Relaxed structures: Fm-3m Au(111) on Pmmn Ag3Sn(100)

4 cells of Au(111) on 1 of Ag3Sn(100), with [1-21] along [001]; the film is strained by +3.6% and +2.6% in the plane and −4.0% along its normal. The learned potential PET-MAD placed the film on the substrate, for up to three pairs of terminations. DFT then relaxed up to 6 Å on each side of the interface, with the rest of the substrate held and the rest of the film rigid, and the same atoms of each slab alone.

The interface (Ag15Au20Sn5), relaxed in r2SCAN+rVV10:
40
Lattice="5.1652 0 0 0 6.0215 0 0 0 34.56" pbc="T T F"
Sn 0.898 0.003 6.663
Ag 3.447 1.488 6.92
Ag 0.903 3.01 6.905
Ag 3.447 4.535 6.921
Ag 4.311 0.001 9.268
Ag 1.71 1.463 9.261
Sn 4.273 3.013 9.28
Ag 1.707 4.561 9.261
Sn 0.869 0 11.669
Ag 3.425 1.506 11.669
Ag 0.894 3.011 11.669
Ag 3.425 4.516 11.669
Ag 1.714 1.489 14.072
Sn 4.274 3.008 14.081
Ag 1.714 4.527 14.073
Ag 4.255 6.019 14.073
Ag 3.414 1.517 16.447
Ag 0.867 3.005 16.435
Ag 3.414 4.492 16.447
Sn 0.836 6.016 16.535
Au 1.713 1.534 18.763
Au 4.299 3.003 18.758
Au 1.713 4.473 18.763
Au 4.24 6.014 18.761
Au 5.151 1.493 21.046
Au 2.576 3.002 21.048
Au 5.152 4.511 21.046
Au 2.561 6.013 21.038
Au 3.434 1.496 23.308
Au 0.851 3.001 23.308
Au 3.434 4.507 23.308
Au 0.851 6.012 23.308
Au 1.707 1.493 25.58
Au 4.29 2.998 25.58
Au 1.707 4.503 25.58
Au 4.29 6.009 25.58
Au 5.145 1.493 27.897
Au 2.562 2.998 27.897
Au 5.145 4.504 27.897
Au 2.562 6.009 27.897

The strained slab of Fm-3m Au(111) alone (Au20), relaxed in r2SCAN+rVV10:
20
Lattice="5.1652 0 0 0 6.0215 0 0 0 22.4" pbc="T T F"
Au 1.702 1.489 6.644
Au 4.283 2.994 6.644
Au 1.7 4.499 6.644
Au 4.285 6.006 6.643
Au 5.133 1.49 8.928
Au 2.55 2.995 8.929
Au 5.132 4.501 8.928
Au 2.55 6.005 8.928
Au 3.417 1.49 11.199
Au 0.834 2.995 11.199
Au 3.417 4.501 11.199
Au 0.834 6.006 11.199
Au 1.69 1.487 13.471
Au 4.272 2.992 13.471
Au 1.69 4.497 13.471
Au 4.272 6.003 13.471
Au 5.128 1.487 15.788
Au 2.545 2.992 15.788
Au 5.128 4.498 15.788
Au 2.545 6.003 15.788
